Relaxed structures: F-43m GaAs(111)B on P-3m1 CaZn2P2(0001)

4 cells of GaAs(111)B on 4 of CaZn2P2(0001), with [01-1] along [11-20]; the film is strained by +0.2% and +0.2% in the plane and +0.0% along its normal. The learned potential PET-MAD placed the film on the substrate, for up to three pairs of terminations. DFT then relaxed up to 6 Å on each side of the interface, with the rest of the substrate held and the rest of the film rigid, and the same atoms of each slab alone.

The interface (28 As, 16 Ca, 28 Ga, 32 P and 32 Zn atoms), relaxed in r2SCAN+rVV10:
136
Lattice="8.0074 0 0 -4.0037 6.9347 0 0 0 61.44" pbc="T T F"
Zn 2 1.157 6.978
Zn 6.004 1.157 6.978
Zn -0.002 4.624 6.978
Zn 4.002 4.624 6.978
P -0.003 2.312 7.334
P 4.001 2.312 7.334
P -2.005 5.779 7.334
P 1.999 5.779 7.334
Ca 4.003 0 9.247
Ca 8.007 0 9.247
Ca 2.001 3.467 9.247
Ca 6.005 3.467 9.247
P 2.002 1.155 11.017
P 6.005 1.155 11.017
P 0 4.622 11.017
P 4.003 4.622 11.017
Zn 0 2.312 11.714
Zn 4.004 2.312 11.714
Zn -2.002 5.779 11.714
Zn 2.002 5.779 11.714
Zn 2.002 1.156 13.521
Zn 6.006 1.156 13.521
Zn 0 4.623 13.521
Zn 4.004 4.623 13.521
P 0 2.312 14.226
P 4.004 2.312 14.226
P -2.002 5.779 14.226
P 2.002 5.779 14.226
Ca 0 0 16.013
Ca 4.004 0 16.013
Ca -2.002 3.467 16.013
Ca 2.002 3.467 16.013
P 2.002 1.156 17.799
P 6.006 1.156 17.799
P 0 4.623 17.799
P 4.004 4.623 17.799
Zn 0 2.312 18.504
Zn 4.004 2.312 18.504
Zn -2.002 5.779 18.504
Zn 2.002 5.779 18.504
Zn 2.002 1.156 20.312
Zn 6.006 1.156 20.312
Zn 0 4.623 20.312
Zn 4.004 4.623 20.312
P 0 2.312 21.016
P 4.004 2.312 21.016
P -2.002 5.779 21.016
P 2.002 5.779 21.016
Ca 0 0 22.803
Ca 4.004 0 22.803
Ca -2.002 3.467 22.803
Ca 2.002 3.467 22.803
P 2.002 1.156 24.589
P 6.006 1.156 24.589
P 0 4.623 24.589
P 4.004 4.623 24.589
Zn 0 2.312 25.294
Zn 4.004 2.312 25.294
Zn -2.002 5.779 25.294
Zn 2.002 5.779 25.294
Zn 2.002 1.156 27.102
Zn 6.006 1.156 27.102
Zn 0 4.623 27.102
Zn 4.004 4.623 27.102
P 0.003 2.31 27.781
P 4.008 2.314 27.804
P -2.002 5.774 27.804
P 2.01 5.774 27.805
Ca 4.005 0 29.584
Ca 0.002 0.063 29.59
Ca -1.948 3.437 29.595
Ca 1.949 3.435 29.59
P 3.995 4.629 31.241
P 1.971 1.174 31.413
P 6.027 1.172 31.422
P -0.003 4.598 31.422
Zn 1.866 5.858 32.049
Zn 3.999 2.141 32.06
Zn -1.855 5.869 32.06
Zn 0.001 2.312 32.186
Ga 4.019 4.616 33.477
As -0.011 2.32 34.678
As 2.089 5.73 34.738
As 3.995 2.411 34.755
As -2.09 5.74 34.755
Ga 4.005 0.002 35.428
Ga -0.009 0.101 35.675
Ga -1.934 3.43 35.676
Ga 1.911 3.428 35.675
As 3.99 0.01 37.958
As 7.992 0.017 38.101
As 1.982 3.476 38.101
As 5.996 3.475 38.102
Ga 1.985 1.168 38.878
Ga 5.989 1.168 38.878
Ga -0.017 4.635 38.878
Ga 3.987 4.635 38.878
As 1.985 1.168 41.324
As 5.989 1.168 41.324
As -0.017 4.635 41.324
As 3.987 4.635 41.324
Ga -0.017 2.323 42.139
Ga 3.987 2.323 42.139
Ga -2.019 5.791 42.139
Ga 1.985 5.791 42.139
As -0.017 2.323 44.585
As 3.987 2.323 44.585
As -2.019 5.791 44.585
As 1.985 5.791 44.585
Ga 3.987 0.012 45.4
Ga 7.991 0.012 45.4
Ga 1.985 3.479 45.4
Ga 5.989 3.479 45.4
As 3.987 0.012 47.846
As 7.991 0.012 47.846
As 1.985 3.479 47.846
As 5.989 3.479 47.846
Ga 1.985 1.168 48.662
Ga 5.989 1.168 48.662
Ga -0.017 4.635 48.662
Ga 3.987 4.635 48.662
As 1.993 1.163 51.099
As 5.986 1.165 51.099
As -0.014 4.643 51.098
As 3.989 4.635 51.109
Ga -0.014 2.325 51.882
Ga 3.989 2.317 51.963
Ga -2.01 5.794 51.962
Ga 1.983 5.795 51.962
As 3.988 2.031 54.444
As -0.014 2.318 54.379
As -1.765 5.931 54.445
As 1.736 5.931 54.444
Ga 2.144 3.564 54.526
Ga 5.836 3.562 54.524
Ga 3.989 6.765 54.527

The strained slab of F-43m GaAs(111)B alone (28 As and 28 Ga atoms), relaxed in r2SCAN+rVV10:
56
Lattice="8.0074 0 0 -4.0037 6.9347 0 0 0 34.56" pbc="T T F"
Ga 0.02 4.619 6.802
As 3.996 2.322 7.764
As -0.006 2.436 8.061
As -1.879 5.714 8.056
As 1.896 5.732 8.063
Ga 0.011 0 8.527
Ga 4.003 0.177 8.91
Ga 2.138 3.395 8.915
Ga 5.858 3.388 8.91
As -0.001 0.005 11.127
As 3.999 0.011 11.334
As 2 3.473 11.34
As 5.997 3.472 11.334
Ga 1.996 1.163 12.092
Ga 5.999 1.163 12.092
Ga -0.006 4.631 12.092
Ga 3.998 4.631 12.092
As 1.996 1.163 14.539
As 5.999 1.163 14.539
As -0.006 4.631 14.539
As 3.998 4.631 14.539
Ga -0.006 2.319 15.354
Ga 3.998 2.319 15.354
Ga -2.008 5.787 15.354
Ga 1.996 5.787 15.354
As -0.006 2.319 17.8
As 3.998 2.319 17.8
As -2.008 5.787 17.8
As 1.996 5.787 17.8
Ga 3.998 0.008 18.615
Ga 8.001 0.008 18.615
Ga 1.996 3.475 18.615
Ga 5.999 3.475 18.615
As 3.998 0.008 21.061
As 8.001 0.008 21.061
As 1.996 3.475 21.061
As 5.999 3.475 21.061
Ga 1.996 1.163 21.877
Ga 5.999 1.163 21.877
Ga -0.006 4.631 21.877
Ga 3.998 4.631 21.877
As 2.003 1.159 24.313
As 5.996 1.161 24.314
As -0.004 4.639 24.313
As 4 4.631 24.324
Ga -0.003 2.321 25.097
Ga 3.999 2.313 25.177
Ga -2 5.79 25.177
Ga 1.993 5.791 25.177
As -0.003 2.314 27.593
As 3.999 2.026 27.658
Ga 2.155 3.56 27.741
Ga 5.847 3.558 27.738
As -1.755 5.926 27.659
As 1.746 5.927 27.659
Ga 4 6.76 27.741

The interface (28 As, 16 Ca, 28 Ga, 32 P and 32 Zn atoms), relaxed in r2SCAN+rVV10:
136
Lattice="8.0074 0 0 -4.0037 6.9347 0 0 0 64" pbc="T T F"
Zn 2 1.157 6.543
Zn 6.004 1.157 6.543
Zn -0.002 4.624 6.543
Zn 4.002 4.624 6.543
P -0.003 2.312 6.899
P 4.001 2.312 6.899
P -2.005 5.779 6.899
P 1.999 5.779 6.899
Ca 4.003 0 8.812
Ca 8.007 0 8.812
Ca 2.001 3.467 8.812
Ca 6.005 3.467 8.812
P 2.002 1.155 10.582
P 6.005 1.155 10.582
P 0 4.622 10.582
P 4.003 4.622 10.582
Zn 0 2.312 11.279
Zn 4.004 2.312 11.279
Zn -2.002 5.779 11.279
Zn 2.002 5.779 11.279
Zn 2.002 1.156 13.086
Zn 6.006 1.156 13.086
Zn 0 4.623 13.086
Zn 4.004 4.623 13.086
P 0 2.312 13.791
P 4.004 2.312 13.791
P -2.002 5.779 13.791
P 2.002 5.779 13.791
Ca 0 0 15.578
Ca 4.004 0 15.578
Ca -2.002 3.467 15.578
Ca 2.002 3.467 15.578
P 2.002 1.156 17.364
P 6.006 1.156 17.364
P 0 4.623 17.364
P 4.004 4.623 17.364
Zn 0 2.312 18.069
Zn 4.004 2.312 18.069
Zn -2.002 5.779 18.069
Zn 2.002 5.779 18.069
Zn 2.002 1.156 19.877
Zn 6.006 1.156 19.877
Zn 0 4.623 19.877
Zn 4.004 4.623 19.877
P 0 2.312 20.581
P 4.004 2.312 20.581
P -2.002 5.779 20.581
P 2.002 5.779 20.581
Ca 0 0 22.368
Ca 4.004 0 22.368
Ca -2.002 3.467 22.368
Ca 2.002 3.467 22.368
P 2.002 1.156 24.154
P 6.006 1.156 24.154
P 0 4.623 24.154
P 4.004 4.623 24.154
Zn 0 2.312 24.859
Zn 4.004 2.312 24.859
Zn -2.002 5.779 24.859
Zn 2.002 5.779 24.859
Zn 2.002 1.156 26.667
Zn 6.006 1.156 26.667
Zn 0 4.623 26.667
Zn 4.004 4.623 26.667
P 0.006 2.308 27.346
P 4.016 2.309 27.346
P -1.993 5.77 27.346
P 2.011 5.774 27.345
Ca 0.022 0.006 29.184
Ca 3.996 0.005 29.185
Ca 2.009 3.447 29.184
Ca -1.992 3.463 29.222
P 2.003 1.157 30.935
P 6.008 1.148 30.979
P 0.009 4.628 30.977
P 4.003 4.626 30.991
Zn 2.02 5.769 31.415
Zn 0.036 2.293 31.619
Zn 4.005 2.285 31.617
Zn -1.977 5.794 31.617
As 4.062 2.348 34.129
As -0.066 2.358 34.131
As -1.996 5.725 34.13
Ga 0.302 0.185 35.12
Ga 3.666 0.205 35.138
Ga 2.001 3.126 35.119
Ga -2.008 3.481 35.121
As 4.009 0.008 37.55
As 7.994 0.009 37.543
As 1.997 3.493 37.542
As -2.007 3.482 37.565
Ga 1.996 1.172 38.357
Ga 6.002 1.182 38.358
Ga -0.014 4.63 38.358
Ga 4.008 4.633 38.357
As 1.989 1.174 40.82
As 5.993 1.174 40.82
As -0.013 4.641 40.82
As 3.991 4.641 40.82
Ga -0.013 2.329 41.636
Ga 3.991 2.329 41.636
Ga -2.014 5.797 41.636
Ga 1.989 5.797 41.636
As -0.013 2.329 44.081
As 3.991 2.329 44.081
As -2.014 5.797 44.081
As 1.989 5.797 44.081
Ga 3.991 0.018 44.897
Ga 7.995 0.018 44.897
Ga 1.989 3.485 44.897
Ga 5.993 3.485 44.897
As 3.991 0.018 47.343
As 7.995 0.018 47.343
As 1.989 3.485 47.343
As 5.993 3.485 47.343
Ga 1.989 1.174 48.158
Ga 5.993 1.174 48.158
Ga -0.013 4.641 48.158
Ga 3.991 4.641 48.158
As 1.989 1.174 50.604
As 5.993 1.174 50.604
As -0.013 4.641 50.604
As 3.991 4.641 50.604
Ga -0.013 2.33 51.393
Ga 3.992 2.325 51.392
Ga -2.012 5.799 51.39
Ga 1.984 5.799 51.395
As 3.996 2.172 53.916
As -1.881 5.866 53.911
As 1.861 5.865 53.923
As -0.011 2.327 53.96
Ga 2.067 3.519 54.286
Ga 5.922 3.524 54.28
Ga 3.996 6.865 54.282
Ga 3.992 0.013 55.253
As 3.926 0.021 57.51

The strained slab of F-43m GaAs(111)B alone (28 As and 28 Ga atoms), relaxed in r2SCAN+rVV10:
56
Lattice="8.0074 0 0 -4.0037 6.9347 0 0 0 38.4" pbc="T T F"
As 4.08 2.348 7.496
As -0.064 2.362 7.493
As -1.985 5.714 7.495
Ga 0.453 0.265 8.568
Ga 3.565 0.266 8.578
Ga 2.01 2.964 8.568
Ga -1.998 3.478 8.574
As -2.001 3.48 11.013
As 2.003 3.512 10.97
As 0.031 6.93 10.978
As 3.978 6.932 10.97
Ga 2.003 1.169 11.771
Ga 6.008 1.188 11.789
Ga -0.015 4.625 11.79
Ga 4.021 4.627 11.789
As 2 1.17 14.247
As 6.004 1.17 14.247
As -0.002 4.638 14.247
As 4.002 4.638 14.247
Ga -0.002 2.326 15.062
Ga 4.002 2.326 15.062
Ga -2.004 5.793 15.062
Ga 2 5.793 15.062
As -0.002 2.326 17.508
As 4.002 2.326 17.508
As -2.004 5.793 17.508
As 2 5.793 17.508
Ga -0.002 0.015 18.323
Ga 4.002 0.015 18.323
Ga -2.004 3.482 18.323
Ga 2 3.482 18.323
As -0.002 0.015 20.769
As 4.002 0.015 20.769
As -2.004 3.482 20.769
As 2 3.482 20.769
Ga 2 1.17 21.585
Ga 6.004 1.17 21.585
Ga -0.002 4.638 21.585
Ga 4.002 4.638 21.585
As 2 1.17 24.031
As 6.004 1.17 24.031
As -0.002 4.638 24.031
As 4.002 4.638 24.031
Ga -0.003 2.327 24.819
Ga 4.002 2.322 24.819
Ga -2.002 5.795 24.816
Ga 1.995 5.796 24.821
As 4.006 2.169 27.343
As -1.871 5.863 27.338
As 1.872 5.861 27.35
As 0 2.323 27.387
Ga 2.077 3.515 27.713
Ga 5.933 3.521 27.706
Ga 4.006 6.861 27.708
Ga 4.003 0.01 28.679
As 3.937 0.017 30.936
